Relaxed surfaces of Cu2InCd5S8 (P-42m)

Miller indices refer to the conventional cell with roughly a = 5.7 Å, c = 11.4 Å. A slab's termination, or an adsorbate's site, needn't be the most stable one. Unless it was free, the lattice is the bulk crystal's, which may come from another functional.

A (110) slab with H added as an adsorbate (Cd20Cu8HIn4S32), relaxed in RPBE with the first 32 atoms held:
65
Lattice="8.2267 0 0 0 11.7257 0 0 0 28.9204" pbc="T T F"
S 1.914 1.356 5.798
S 6.313 1.356 5.798
S 2.154 7.181 5.82
S 6.073 7.181 5.82
Cd 4.113 0.291 6.3
Cu 0 0.356 6.399
In 0 6.154 6.437
Cu 4.113 6.219 6.446
Cd 2.064 2.804 7.885
Cd 6.163 2.804 7.885
S 4.113 4.461 7.936
Cd 2.079 8.771 7.886
Cd 6.147 8.771 7.886
S 0 10.318 7.856
S 0 4.403 8.198
S 4.113 10.296 8.172
Cd 0 0 10.053
Cu 4.113 0 10.053
S 2.2 1.379 10.053
S 6.026 1.379 10.053
Cu 0 5.863 10.053
In 4.113 5.863 10.053
S 1.952 7.208 10.053
S 6.275 7.208 10.053
S 0 4.518 12.005
S 4.113 10.346 11.966
Cd 2.057 2.904 12.11
Cd 6.17 2.904 12.11
Cd 2.057 8.822 12.11
Cd 6.17 8.822 12.11
S 4.113 4.518 12.215
S 0 10.346 12.254
Cd 4.113 11.725 14.147
Cu 0 0.008 14.157
S 1.916 1.379 14.174
S 6.311 1.379 14.174
In 0 5.845 14.173
Cu 4.113 5.846 14.17
S 2.16 7.203 14.174
S 6.067 7.203 14.174
S 4.113 4.503 16.136
S 0 10.391 16.125
Cd 2.037 2.883 16.22
Cd 6.189 2.883 16.22
Cd 2.029 8.847 16.174
Cd 6.197 8.847 16.174
S 0 4.518 16.365
S 4.113 10.348 16.386
Cu 4.113 0.385 17.806
In 4.113 5.899 18.25
S 1.936 7.21 18.258
S 6.291 7.21 18.258
S 2.16 1.393 18.386
S 6.067 1.393 18.386
Cu 0 5.719 18.422
Cd 0 11.658 18.371
Cd 1.983 3.376 19.918
Cd 6.244 3.376 19.918
Cd 1.96 8.828 20.188
Cd 6.267 8.828 20.188
S 4.113 4.662 20.438
S 0 4.715 20.513
S 0 10.299 20.633
S 4.113 8.908 21.621
H 4.113 10.244 21.839

A (110) slab with H added as an adsorbate (Cd20Cu8HIn4S32), relaxed in RPBE with the first 32 atoms held:
65
Lattice="8.2267 0 0 0 11.7257 0 0 0 28.9204" pbc="T T F"
S 1.914 1.356 5.798
S 6.313 1.356 5.798
S 2.154 7.181 5.82
S 6.073 7.181 5.82
Cd 4.113 0.291 6.3
Cu 0 0.356 6.399
In 0 6.154 6.437
Cu 4.113 6.219 6.446
Cd 2.064 2.804 7.885
Cd 6.163 2.804 7.885
S 4.113 4.461 7.936
Cd 2.079 8.771 7.886
Cd 6.147 8.771 7.886
S 0 10.318 7.856
S 0 4.403 8.198
S 4.113 10.296 8.172
Cd 0 0 10.053
Cu 4.113 0 10.053
S 2.2 1.379 10.053
S 6.026 1.379 10.053
Cu 0 5.863 10.053
In 4.113 5.863 10.053
S 1.952 7.208 10.053
S 6.275 7.208 10.053
S 0 4.518 12.005
S 4.113 10.346 11.966
Cd 2.057 2.904 12.11
Cd 6.17 2.904 12.11
Cd 2.057 8.822 12.11
Cd 6.17 8.822 12.11
S 4.113 4.518 12.215
S 0 10.346 12.254
Cd 4.113 11.724 14.148
Cu 0 0.009 14.157
S 1.917 1.379 14.175
S 6.31 1.379 14.175
In 0 5.845 14.173
Cu 4.113 5.846 14.17
S 2.16 7.202 14.173
S 6.067 7.202 14.173
S 4.113 4.499 16.135
S 0 10.392 16.124
Cd 2.036 2.881 16.222
Cd 6.191 2.881 16.222
Cd 2.03 8.848 16.172
Cd 6.197 8.848 16.172
S 0 4.517 16.365
S 4.113 10.35 16.389
Cu 4.113 0.386 17.809
In 4.113 5.904 18.241
S 1.935 7.211 18.251
S 6.292 7.211 18.251
S 2.159 1.394 18.389
S 6.068 1.394 18.389
Cu 0 5.727 18.418
Cd 0 11.654 18.373
Cd 1.978 3.373 19.923
Cd 6.248 3.373 19.923
Cd 1.961 8.819 20.199
Cd 6.266 8.819 20.199
S 4.113 4.666 20.435
S 0 4.722 20.512
S 0 10.291 20.631
H 4.113 7.442 21.677
S 4.113 8.801 21.656

A (110) slab with H added as an adsorbate (Cd20Cu8HIn4S32), relaxed in RPBE with the first 32 atoms held:
65
Lattice="8.2267 0 0 0 11.7257 0 0 0 28.9204" pbc="T T F"
S 0 10.351 5.865
S 0 4.613 5.995
S 4.113 4.593 5.996
S 4.113 10.452 6.063
Cd 2.007 3.275 6.525
Cd 6.22 3.275 6.525
Cd 2.071 9.124 6.47
Cd 6.156 9.124 6.47
Cu 0 5.739 8.007
Cu 4.113 11.669 8.035
S 2.201 1.359 8.13
S 6.026 1.359 8.13
In 4.113 5.892 8.145
S 1.932 7.19 8.143
S 6.295 7.19 8.143
Cd 0 11.694 8.077
S 0 4.518 10.092
S 4.113 10.346 10.053
Cd 2.057 2.904 10.197
Cd 6.17 2.904 10.197
Cd 2.057 8.822 10.197
Cd 6.17 8.822 10.197
S 4.113 4.518 10.302
S 0 10.346 10.341
Cu 0 0 12.254
Cd 4.113 0 12.254
S 1.913 1.379 12.254
S 6.314 1.379 12.254
In 0 5.863 12.254
Cu 4.113 5.863 12.254
S 2.161 7.208 12.254
S 6.065 7.208 12.254
S 4.119 4.492 14.188
S 8.221 10.333 14.155
Cd 2.055 2.883 14.335
Cd 6.175 2.874 14.336
Cd 2.054 8.819 14.322
Cd 6.167 8.807 14.339
S 8.224 4.505 14.401
S 4.112 10.344 14.448
Cu 4.112 0.004 16.339
In 4.108 5.854 16.318
Cu 8.209 5.872 16.319
Cd 0.021 11.696 16.342
S 2.204 1.378 16.414
S 6.042 1.359 16.417
S 1.955 7.199 16.373
S 6.254 7.221 16.421
S 8.197 4.439 18.22
S 4.129 10.311 18.3
Cd 6.106 2.905 18.46
S 4.054 4.492 18.463
Cd 2.13 8.714 18.531
S 0.014 10.183 18.473
Cd 2 2.824 18.567
Cd 6.101 8.734 18.634
Cu 0.782 11.717 19.801
In 0.004 6.165 20.012
Cu 4.111 6.215 19.996
Cd 3.915 0.313 20.109
S 2.159 7.173 20.643
S 6.056 1.586 20.727
S 6.066 7.142 20.683
S 1.875 1.562 20.797
H 5.357 2.537 21.395

A (110) slab with OH added as an adsorbate (Cd20Cu8HIn4OS32), relaxed in RPBE with the first 32 atoms held:
66
Lattice="8.2267 0 0 0 11.7257 0 0 0 28.9204" pbc="T T F"
S 1.914 1.356 5.798
S 6.313 1.356 5.798
S 2.154 7.181 5.82
S 6.073 7.181 5.82
Cd 4.113 0.291 6.3
Cu 0 0.356 6.399
In 0 6.154 6.437
Cu 4.113 6.219 6.446
Cd 2.064 2.804 7.885
Cd 6.163 2.804 7.885
S 4.113 4.461 7.936
Cd 2.079 8.771 7.886
Cd 6.147 8.771 7.886
S 0 10.318 7.856
S 0 4.403 8.198
S 4.113 10.296 8.172
Cd 0 0 10.053
Cu 4.113 0 10.053
S 2.2 1.379 10.053
S 6.026 1.379 10.053
Cu 0 5.863 10.053
In 4.113 5.863 10.053
S 1.952 7.208 10.053
S 6.275 7.208 10.053
S 0 4.518 12.005
S 4.113 10.346 11.966
Cd 2.057 2.904 12.11
Cd 6.17 2.904 12.11
Cd 2.057 8.822 12.11
Cd 6.17 8.822 12.11
S 4.113 4.518 12.215
S 0 10.346 12.254
Cd 4.113 0.177 14.009
S 2.153 7.182 14.131
S 6.073 7.182 14.131
S 1.899 1.412 14.224
S 6.328 1.412 14.224
In 0 5.834 14.154
Cu 4.113 5.835 14.166
Cu 0 11.715 14.159
S 4.113 4.553 16.148
Cd 2.027 2.99 16.231
Cd 6.2 2.99 16.231
Cd 1.865 8.705 16.168
Cd 6.362 8.705 16.168
S 0 10.441 16.176
S 4.113 10.063 16.35
S 0 4.613 16.39
In 4.113 5.978 18.258
S 1.92 7.222 18.28
S 6.307 7.222 18.28
S 4.113 10.47 18.422
Cu 4.113 1.025 18.508
S 2.001 1.698 18.491
S 6.226 1.698 18.491
Cu 0 5.822 18.507
Cd 0 11.693 18.479
Cd 2.174 9.107 20.032
Cd 6.053 9.107 20.032
Cd 1.934 3.643 20.073
Cd 6.292 3.643 20.073
S 4.113 4.848 20.515
S 0 10.288 20.612
S 0 5.008 20.695
O 4.113 8.943 21.155
H 4.113 8.205 21.787

A (110) slab with OH added as an adsorbate (Cd20Cu8HIn4OS32), relaxed in RPBE with the first 32 atoms held:
66
Lattice="8.2267 0 0 0 11.7257 0 0 0 28.9204" pbc="T T F"
S 0 10.351 5.865
S 0 4.613 5.995
S 4.113 4.593 5.996
S 4.113 10.452 6.063
Cd 2.007 3.275 6.525
Cd 6.22 3.275 6.525
Cd 2.071 9.124 6.47
Cd 6.156 9.124 6.47
Cu 0 5.739 8.007
Cu 4.113 11.669 8.035
S 2.201 1.359 8.13
S 6.026 1.359 8.13
In 4.113 5.892 8.145
S 1.932 7.19 8.143
S 6.295 7.19 8.143
Cd 0 11.694 8.077
S 0 4.518 10.092
S 4.113 10.346 10.053
Cd 2.057 2.904 10.197
Cd 6.17 2.904 10.197
Cd 2.057 8.822 10.197
Cd 6.17 8.822 10.197
S 4.113 4.518 10.302
S 0 10.346 10.341
Cu 0 0 12.254
Cd 4.113 0 12.254
S 1.913 1.379 12.254
S 6.314 1.379 12.254
In 0 5.863 12.254
Cu 4.113 5.863 12.254
S 2.161 7.208 12.254
S 6.065 7.208 12.254
S 4.12 4.51 14.207
S 0.003 10.331 14.164
Cd 2.057 2.898 14.309
Cd 6.176 2.882 14.337
Cd 2.059 8.807 14.333
Cd 6.175 8.809 14.324
S 0.002 4.514 14.408
S 4.119 10.333 14.439
Cu 4.142 0.002 16.313
Cu 0.013 5.885 16.324
In 4.129 5.869 16.344
S 2.199 1.337 16.356
S 6.037 1.385 16.427
S 1.972 7.224 16.423
S 6.282 7.221 16.408
Cd 8.208 11.686 16.351
S 0.007 4.449 18.239
Cd 2.093 2.93 18.327
S 4.116 10.31 18.275
S 4.143 4.485 18.497
Cd 6.2 2.836 18.569
Cd 2.084 8.776 18.592
Cd 6.142 8.756 18.569
S 8.224 10.304 18.571
Cu 8.077 0.332 19.988
In 0.024 6.176 20.035
Cu 4.124 6.234 20.011
Cd 4.387 0.249 20.109
S 1.901 1.221 20.437
S 2.176 7.196 20.666
S 6.085 7.185 20.652
S 6.355 1.542 20.789
O 1.916 2.405 21.689
H 1.527 1.964 22.466
